Relaxed point defects in Sc2Zr3Sb3Zn (P63/mcm)

Each is one defect in a periodic cell, named by the atoms that it adds and removes. Nearby atoms may have rearranged, and its site needn't be the most stable one. Unless it was free, the lattice is the bulk crystal's, which may come from another functional.

One Sc vacancy (Sb18Sc11Zn6Zr18, net moment 1.4 μB), relaxed in r2SCAN+rVV10:
53
Lattice="8.6022 0 -5.8479 -4.3011 7.4497 -5.8479 4.3011 7.4497 5.8479" pbc="T T T"
Zn 4.302 7.45 -8.772
Sb 6.933 2.897 -7.292
Zr 5.428 5.495 -7.305
Zr 2.022 7.443 -7.317
Sb -0.962 7.452 -7.301
Zr 5.453 9.42 -7.324
Sb 6.928 12.021 -7.324
Sc 4.303 2.484 -5.848
Sc 0 4.966 -5.821
Zn 4.287 7.458 -5.848
Zr 7.473 1.954 -4.391
Sb 1.656 2.889 -4.372
Sb 5.975 4.555 -4.404
Zr 3.17 5.467 -4.372
Sb 0.971 7.439 -4.372
Sb 9.56 7.447 -4.404
Zr -2.018 7.462 -4.372
Zr 6.557 7.451 -4.391
Zr 3.167 9.426 -4.379
Sb 5.973 10.34 -4.394
Sb 1.667 12.006 -4.394
Zr 7.457 12.929 -4.379
Sc 8.602 4.966 -3.06
Sc 4.301 2.482 -2.924
Zn 4.301 7.449 -2.924
Sc 0.001 9.934 -2.924
Sc 8.601 9.934 -2.924
Sc 4.301 12.416 -2.924
Sc 0 4.966 -2.788
Zr 1.129 1.954 -1.457
Sb 6.946 2.889 -1.476
Zr 5.432 5.467 -1.476
Sb 7.631 7.439 -1.476
Zr 2.045 7.451 -1.457
Zr 10.621 7.462 -1.476
Zr 5.435 9.426 -1.469
Sb 2.629 10.34 -1.454
Sb 6.935 12.006 -1.454
Zr 1.145 12.929 -1.469
Sb 2.627 4.555 -1.444
Sb -0.957 7.447 -1.444
Sc 4.299 2.484 0
Sc 8.602 4.966 -0.027
Zn 4.315 7.458 0
Sc 0 9.931 0
Zn 0 14.883 0
Sb 1.669 2.897 1.444
Zr 3.174 5.495 1.457
Zr 6.58 7.443 1.469
Sb 9.564 7.452 1.454
Zr 3.149 9.42 1.476
Sb 1.674 12.021 1.476
Zn 4.3 7.45 2.924

One Zr vacancy (Sb18Sc12Zn6Zr17), relaxed in r2SCAN+rVV10:
53
Lattice="8.6022 0 -5.8479 -4.3011 7.4497 -5.8479 4.3011 7.4497 5.8479" pbc="T T T"
Zn 4.509 7.45 -8.896
Sb -1.001 7.45 -7.385
Zr 2.079 7.45 -7.357
Sb 6.933 2.895 -7.31
Sb 6.933 12.005 -7.31
Zr 5.419 5.463 -7.241
Sb 7.569 7.45 -7.238
Zr 5.419 9.436 -7.241
Sc 4.299 2.492 -5.852
Sc 4.299 12.407 -5.852
Sc 8.607 4.96 -5.831
Zn 4.296 7.45 -5.804
Sc 8.607 9.94 -5.831
Zn -4.042 7.45 -5.669
Zr 7.423 1.958 -4.386
Sb 1.65 2.898 -4.397
Sb 5.968 4.564 -4.372
Zr 3.152 5.482 -4.383
Sb 0.925 7.45 -4.403
Sb 9.573 7.45 -4.361
Zr 3.152 9.417 -4.383
Sb 5.968 10.335 -4.372
Sb 1.65 12.001 -4.397
Zr 7.423 12.941 -4.386
Zr 6.574 7.45 -4.342
Sc 4.282 2.482 -2.93
Sc 8.624 4.94 -2.928
Sc -0.013 4.981 -2.914
Zn 4.276 7.45 -2.906
Sc -0.013 9.918 -2.914
Sc 8.624 9.959 -2.928
Sc 4.282 12.418 -2.93
Zr 1.123 1.961 -1.533
Sb 6.92 2.888 -1.464
Sb 2.613 4.562 -1.463
Zr 5.437 5.492 -1.459
Zr 1.984 7.45 -1.47
Sb 7.682 7.45 -1.471
Zr 5.437 9.407 -1.459
Sb 2.613 10.337 -1.463
Sb 6.92 12.011 -1.464
Zr 1.123 12.938 -1.533
Zr 10.747 7.45 -1.392
Sc 4.29 2.467 -0.018
Zn 4.263 7.45 0.004
Sc 4.29 12.433 -0.018
Zr 6.585 7.45 1.411
Sb 1.651 2.709 1.458
Zr 3.126 5.444 1.454
Sb 9.561 7.45 1.458
Zr 3.126 9.455 1.454
Sb 1.651 12.19 1.458
Zn 4.296 7.45 2.827

One Zn vacancy (Sb18Sc12Zn5Zr18), relaxed in r2SCAN+rVV10:
53
Lattice="8.6022 0 -5.8479 -4.3011 7.4497 -5.8479 4.3011 7.4497 5.8479" pbc="T T T"
Zn 4.301 7.45 -8.694
Sb 6.943 2.874 -7.318
Zr 5.449 5.461 -7.293
Sb -0.982 7.45 -7.318
Zr 2.005 7.45 -7.293
Zr 5.449 9.438 -7.293
Sb 6.943 12.025 -7.318
Zn 4.301 7.45 -5.857
Sc 4.292 2.489 -5.848
Sc 0.009 4.961 -5.848
Zr 7.505 1.899 -4.428
Sb 1.662 2.879 -4.371
Sb 5.986 4.532 -4.38
Zr 3.162 5.476 -4.378
Zr -2.108 7.45 -4.428
Sb 0.932 7.45 -4.38
Zr 6.58 7.45 -4.378
Sb 9.579 7.45 -4.371
Zr 3.162 9.423 -4.378
Sb 5.986 10.367 -4.38
Sb 1.662 12.021 -4.371
Zr 7.506 13 -4.428
Sc 4.301 2.471 -2.924
Sc -0.01 4.96 -2.924
Sc 8.613 4.96 -2.924
Zn 4.301 7.45 -2.924
Sc -0.01 9.939 -2.924
Sc 8.613 9.939 -2.924
Sc 4.301 12.428 -2.924
Sb 6.94 2.879 -1.477
Sb 2.616 4.532 -1.468
Zr 5.441 5.476 -1.47
Sb -0.977 7.45 -1.477
Zr 2.022 7.45 -1.47
Sb 7.67 7.45 -1.468
Zr 5.441 9.423 -1.47
Sb 2.617 10.367 -1.468
Sb 6.94 12.021 -1.477
Zr 1.097 1.899 -1.42
Zr 10.71 7.45 -1.42
Zr 1.097 13 -1.42
Sc 4.31 2.489 0
Sc 0 4.977 0
Sc 8.593 4.961 0
Zn 4.301 7.45 0.009
Sc 0 9.922 0
Zr 3.153 5.461 1.445
Zr 6.597 7.45 1.445
Zr 3.153 9.438 1.445
Sb 1.659 2.874 1.47
Sb 9.584 7.45 1.47
Sb 1.66 12.025 1.47
Zn 4.301 7.45 2.846

One Sb vacancy (Sb17Sc12Zn6Zr18), relaxed in r2SCAN+rVV10:
53
Lattice="8.6022 0 -5.8479 -4.3011 7.4497 -5.8479 4.3011 7.4497 5.8479" pbc="T T T"
Zn 4.356 7.449 -8.828
Zr 2.055 7.45 -7.4
Sb 6.929 2.888 -7.309
Zr 5.433 5.491 -7.303
Zr 5.434 9.408 -7.304
Sb 6.93 12.011 -7.309
Sb -0.907 7.45 -7.248
Sc 8.598 4.958 -5.841
Zn -4.266 7.45 -5.812
Zn 4.223 7.45 -5.823
Sc 8.598 9.941 -5.84
Zr 7.457 1.976 -4.38
Sb 1.645 2.884 -4.39
Sb 5.94 4.575 -4.389
Zr 3.116 5.49 -4.391
Sb 9.544 7.45 -4.359
Zr -1.913 7.45 -4.394
Zr 6.564 7.45 -4.41
Zr 3.119 9.411 -4.39
Sb 5.94 10.325 -4.389
Sb 1.644 12.015 -4.39
Zr 7.455 12.923 -4.38
Zn 4.228 7.45 -2.962
Sc 4.286 2.492 -2.933
Sc -0.007 4.95 -2.92
Sc 8.591 4.952 -2.929
Sc -0.006 9.947 -2.92
Sc 8.591 9.947 -2.929
Sc 4.285 12.408 -2.933
Zr 1.143 1.956 -1.468
Sb 6.916 2.877 -1.456
Sb 2.625 4.574 -1.474
Zr 5.436 5.492 -1.473
Sb -0.928 7.45 -1.532
Sb 7.633 7.45 -1.463
Zr 10.638 7.45 -1.452
Zr 5.436 9.407 -1.472
Sb 2.624 10.324 -1.475
Sb 6.915 12.023 -1.457
Zr 1.143 12.943 -1.468
Zr 2.026 7.45 -1.401
Sc 4.298 2.494 -0.006
Sc 8.584 4.956 -0.007
Zn 4.315 7.45 0.019
Sc 8.583 9.944 -0.007
Sc 4.295 12.403 -0.006
Sb 9.56 7.45 1.432
Sb 1.67 2.872 1.461
Zr 3.138 5.486 1.453
Zr 6.583 7.45 1.485
Zr 3.138 9.413 1.453
Sb 1.668 12.027 1.461
Zn 4.296 7.45 2.917
